Relaxed surfaces of MoNb3B8 (P6/mmm)

Miller indices refer to the conventional cell with roughly a = 6.2 Å, c = 3.3 Å. A slab's termination, or an adsorbate's site, needn't be the most stable one. Unless it was free, the lattice is the bulk crystal's, which may come from another functional.

A (20-21) slab (40 B, 5 Mo and 15 Nb atoms), relaxed in r2SCAN:
60
Lattice="6.1541 0 0 3.0771 8.5388 0 0 0 23.8133" pbc="T T F"
B 6.154 5.882 7.424
B 1.552 1.659 7.463
B 4.602 1.659 7.463
B 3.077 5.89 7.469
B 3.077 1.039 7.842
B 6.154 1.043 7.783
Nb 6.154 3.466 7.846
B 4.613 5.275 7.755
B 7.695 5.275 7.755
Nb 4.604 7.72 7.84
Nb 7.704 7.72 7.84
Mo 3.077 3.48 7.936
B 1.543 4.167 9.473
B 4.611 4.167 9.473
B 3.077 8.431 9.477
B 6.154 8.434 9.466
Nb 6.154 6.009 9.83
Nb 1.522 1.724 9.862
Nb 4.632 1.724 9.862
Mo 3.077 5.987 9.854
B 3.077 3.581 10.163
B 6.154 3.579 10.159
B 4.609 7.842 10.159
B 7.7 7.842 10.159
B 4.607 6.687 11.546
B 7.701 6.687 11.546
B 3.077 2.415 11.569
B 6.154 2.418 11.566
Mo 0 0 11.907
Nb 3.077 0 11.907
Nb 1.539 4.269 11.907
Nb 4.616 4.269 11.907
B 3.077 6.121 12.247
B 6.154 6.124 12.245
B 1.53 1.852 12.268
B 4.624 1.852 12.268
B 1.532 0.697 13.655
B 4.622 0.697 13.655
B 3.077 4.96 13.654
B 6.154 4.958 13.65
Nb 3.077 2.53 13.983
Mo 6.154 2.552 13.959
Nb 4.599 6.815 13.951
Nb 7.709 6.815 13.951
B 3.077 0.105 14.347
B 6.154 0.108 14.336
B 4.62 4.372 14.34
B 7.688 4.372 14.34
Mo 6.154 5.059 15.877
Nb 1.527 0.819 15.973
Nb 4.627 0.819 15.973
Nb 3.077 5.073 15.967
B 3.077 7.496 16.03
B 6.154 7.5 15.971
B 1.536 3.264 16.058
B 4.618 3.264 16.058
B 6.154 2.649 16.344
B 3.077 2.656 16.39
B 4.629 6.88 16.351
B 7.679 6.88 16.351

A (11-21) slab (40 B, 5 Mo and 15 Nb atoms), relaxed in r2SCAN with the first 24 atoms held:
60
Lattice="7 0 0 -1.1157 6.9105 0 0 0 24.9669" pbc="T T F"
B 4.864 0.209 10.792
B 3.5 1.37 10.792
Nb 5.647 2.522 10.792
B 0.795 3.674 10.792
B -0.569 4.835 10.792
Nb 1.59 5.977 10.792
Mo 0 0 11.923
B 2.136 1.15 11.932
B 0.795 2.292 11.932
Nb 2.942 3.455 11.923
B 5.09 4.618 11.913
B 3.748 5.761 11.913
Nb 4.295 0.933 13.053
B 6.453 2.076 13.053
B 5.09 3.237 13.053
Nb 0.237 4.389 13.053
B 2.384 5.54 13.053
B 1.021 6.701 13.053
B 6.453 0.717 14.175
Mo 1.59 1.867 14.184
B 3.726 3.017 14.194
B 2.384 4.159 14.194
Nb 4.532 5.322 14.184
B -0.321 6.485 14.175
B 1.975 1.034 7.473
B 0.706 2.114 7.473
B 4.88 4.44 7.467
B 3.606 5.525 7.467
Nb 5.708 6.704 7.576
Mo 2.782 3.267 7.71
B 4.908 2.965 8.339
B 2.145 5.318 8.339
B 6.233 1.862 8.359
B 0.845 6.45 8.359
Nb 4.104 0.678 8.56
Nb 0.015 4.16 8.56
B 6.235 0.474 9.671
Nb 1.367 1.605 9.734
B 3.547 2.774 9.682
B 2.173 3.943 9.682
Mo 4.294 5.042 9.699
B -0.525 6.231 9.671
B 5.055 0.449 15.303
B 3.685 1.614 15.308
Nb 5.849 2.757 15.262
B 1.006 3.895 15.308
B -0.362 5.062 15.303
Nb 1.79 6.214 15.262
Nb 0.208 0.244 16.416
Mo 3.146 3.694 16.376
B 2.335 1.41 16.627
B 1.019 2.53 16.627
B 5.276 4.86 16.595
B 3.957 5.983 16.595
Nb 4.465 1.139 17.392
Nb 0.413 4.59 17.392
B 6.554 2.309 17.525
B 5.26 3.399 17.505
B 2.518 5.735 17.505
B 1.235 6.838 17.525
